Relaxed structures: P-4m2 Ga2AsP(001) [zincblende (100)] on I41/a SrMoO4(001)

2 cells of Ga2AsP(001) on 1 of SrMoO4(001), with [110] along [100]; the film is strained by −2.5% and −2.5% in the plane and +2.4% along its normal. The learned potential PET-MAD placed the film on the substrate, for up to three pairs of terminations. DFT then relaxed up to 6 Å on each side of the interface, with the rest of the substrate held and the rest of the film rigid, and the same atoms of each slab alone.

The interface (8 As, 16 Ga, 7 Mo, 28 O, 8 P and 7 Sr atoms), relaxed in r2SCAN+rVV10:
74
Lattice="5.3917 0 0 0 5.3917 0 0 0 56" pbc="T T F"
O 4.553 1.185 7.047
O 0.833 4.214 7.045
Mo 5.388 0.002 8.034
Sr 2.691 2.696 8.015
O 1.288 0.849 8.955
O 4.1 4.542 8.954
O 4.12 1.903 9.973
O 1.27 3.488 9.974
Sr 2.694 0 10.94
Mo 5.391 2.695 10.932
O 0.76 1.437 11.92
O 4.63 3.954 11.919
O 3.457 1.424 12.941
O 1.934 3.968 12.941
Sr 0 0 13.921
Mo 2.696 2.696 13.921
O 1.424 1.934 14.902
O 3.968 3.457 14.902
O 3.968 0.761 15.915
O 1.424 4.63 15.915
Mo 2.696 0 16.895
Sr 0 2.696 16.895
O 1.934 1.272 17.875
O 3.457 4.12 17.875
O 4.63 1.272 18.888
O 0.761 4.12 18.888
Mo 0 0 19.868
Sr 2.696 2.696 19.868
O 1.272 0.761 20.848
O 4.12 4.63 20.848
O 4.099 1.943 21.868
O 1.292 3.45 21.868
Mo 5.391 2.697 22.826
Sr 2.695 0.001 22.857
O 0.727 1.415 23.808
O 4.663 3.98 23.807
O 3.409 1.409 24.916
O 1.98 3.988 24.915
Sr 5.391 0.003 25.85
Mo 2.695 2.699 25.889
O 1.28 1.936 26.715
O 4.109 3.463 26.715
Ga 5.391 2.7 28.13
P 3.905 1.119 28.721
P 1.482 4.285 28.722
Ga 2.694 2.701 30.066
Ga 5.389 0.006 30.183
As 1.35 1.39 31.609
As 4.037 4.013 31.609
Ga 2.693 0.006 33.054
Ga 5.389 2.702 33.086
P 4.041 1.353 34.445
P 1.345 4.049 34.445
Ga 5.389 0.005 35.819
Ga 2.693 2.701 35.819
As 1.345 1.353 37.292
As 4.041 4.049 37.292
Ga 2.693 0.005 38.766
Ga 5.389 2.701 38.766
P 4.041 1.353 40.14
P 1.345 4.049 40.14
Ga 5.389 0.005 41.514
Ga 2.693 2.701 41.514
As 1.345 1.353 42.988
As 4.041 4.049 42.988
Ga 2.693 0.005 44.462
Ga 5.389 2.701 44.462
P 4.035 1.345 45.824
P 1.354 4.055 45.824
Ga 5.39 0.003 47.226
Ga 2.693 2.698 47.225
As 1.093 1.604 48.78
As 4.296 3.792 48.782
Ga 2.695 0.003 48.919

The strained slab of P-4m2 Ga2AsP(001) [zincblende (100)] alone (8 As, 16 Ga and 8 P atoms), relaxed in r2SCAN+rVV10:
32
Lattice="5.3917 0 0 0 5.3917 0 0 0 33.6" pbc="T T F"
Ga 5.386 2.702 6.548
P 3.85 1.166 6.74
P 1.53 4.239 6.741
Ga 5.386 0.007 8.198
Ga 2.69 2.702 8.198
As 1.341 1.356 9.683
As 4.039 4.049 9.683
Ga 2.69 0.006 11.148
Ga 5.386 2.702 11.151
P 4.038 1.353 12.518
P 1.343 4.049 12.518
Ga 5.386 0.005 13.893
Ga 2.691 2.701 13.893
As 1.343 1.353 15.366
As 4.038 4.049 15.366
Ga 2.691 0.005 16.84
Ga 5.386 2.701 16.84
P 4.038 1.353 18.214
P 1.343 4.049 18.214
Ga 5.386 0.005 19.588
Ga 2.691 2.701 19.588
As 1.343 1.353 21.062
As 4.038 4.049 21.062
Ga 2.691 0.005 22.536
Ga 5.386 2.701 22.536
P 4.032 1.345 23.898
P 1.351 4.055 23.898
Ga 5.387 0.003 25.3
Ga 2.69 2.698 25.299
As 1.091 1.604 26.854
As 4.293 3.792 26.856
Ga 2.692 0.003 26.993

The interface (8 As, 16 Ga, 7 Mo, 28 O, 8 P and 7 Sr atoms), relaxed in r2SCAN+rVV10:
74
Lattice="5.3917 0 0 0 5.3917 0 0 0 56" pbc="T T F"
O 4.553 1.185 7.024
O 0.833 4.214 7.021
Mo 5.388 0.002 8.011
Sr 2.691 2.696 7.991
O 1.288 0.849 8.932
O 4.1 4.542 8.931
O 4.12 1.903 9.949
O 1.27 3.488 9.951
Sr 2.694 0 10.917
Mo 5.391 2.695 10.909
O 0.76 1.437 11.897
O 4.63 3.954 11.896
O 3.457 1.424 12.918
O 1.934 3.968 12.918
Sr 0 0 13.898
Mo 2.696 2.696 13.898
O 1.424 1.934 14.878
O 3.968 3.457 14.878
O 3.968 0.761 15.891
O 1.424 4.63 15.891
Mo 2.696 0 16.871
Sr 0 2.696 16.871
O 1.934 1.272 17.851
O 3.457 4.12 17.851
O 4.63 1.272 18.864
O 0.761 4.12 18.864
Mo 0 0 19.844
Sr 2.696 2.696 19.844
O 1.272 0.761 20.825
O 4.12 4.63 20.825
O 4.101 1.941 21.843
O 1.292 3.45 21.843
Mo 0.001 2.695 22.801
Sr 2.697 5.391 22.834
O 0.732 1.414 23.783
O 4.664 3.975 23.783
O 3.413 1.394 24.891
O 1.986 3.996 24.896
Sr 0.002 5.39 25.816
Mo 2.7 2.694 25.858
O 1.282 1.943 26.692
O 4.122 3.438 26.692
Ga 0.008 2.691 28.127
As 3.855 1.046 28.771
As 1.553 4.335 28.771
Ga 2.704 2.69 30.215
Ga 0.009 5.387 30.333
P 1.355 1.381 31.659
P 4.055 3.999 31.658
Ga 0.009 2.69 33.039
Ga 2.705 5.385 33.002
As 4.053 1.341 34.493
As 1.357 4.037 34.493
Ga 2.705 2.689 35.967
Ga 0.009 5.385 35.967
P 1.357 1.341 37.341
P 4.053 4.037 37.341
Ga 0.009 2.689 38.715
Ga 2.705 5.385 38.715
As 4.053 1.341 40.189
As 1.357 4.037 40.189
Ga 2.705 2.689 41.663
Ga 0.009 5.385 41.663
P 1.357 1.341 43.036
P 4.053 4.037 43.036
Ga 0.009 2.689 44.41
Ga 2.705 5.385 44.41
As 4.054 1.337 45.871
As 1.362 4.037 45.871
Ga 2.707 2.685 47.365
Ga 0.013 5.382 47.367
P 1.172 1.526 48.821
P 4.246 3.843 48.819
Ga 2.711 5.381 48.951

The strained slab of P-4m2 Ga2AsP(001) [zincblende (100)] alone (8 As, 16 Ga and 8 P atoms), relaxed in r2SCAN+rVV10:
32
Lattice="5.3917 0 0 0 5.3917 0 0 0 33.6" pbc="T T F"
Ga 0.009 2.689 6.572
As 3.801 1.089 6.752
As 1.608 4.288 6.752
Ga 2.704 2.688 8.317
Ga 0.008 5.384 8.317
P 1.349 1.346 9.703
P 4.06 4.027 9.703
Ga 0.008 2.686 11.077
Ga 2.704 5.381 11.063
As 4.053 1.337 12.536
As 1.357 4.033 12.536
Ga 2.705 2.685 14.009
Ga 0.009 5.381 14.009
P 1.357 1.337 15.383
P 4.053 4.033 15.383
Ga 0.009 2.685 16.757
Ga 2.705 5.381 16.757
As 4.053 1.337 18.231
As 1.357 4.033 18.231
Ga 2.705 2.685 19.705
Ga 0.009 5.381 19.705
P 1.357 1.337 21.079
P 4.053 4.033 21.079
Ga 0.009 2.685 22.453
Ga 2.705 5.381 22.453
As 4.054 1.332 23.913
As 1.361 4.033 23.913
Ga 2.706 2.681 25.407
Ga 0.013 5.378 25.409
P 1.172 1.521 26.864
P 4.245 3.839 26.861
Ga 2.71 5.377 26.993
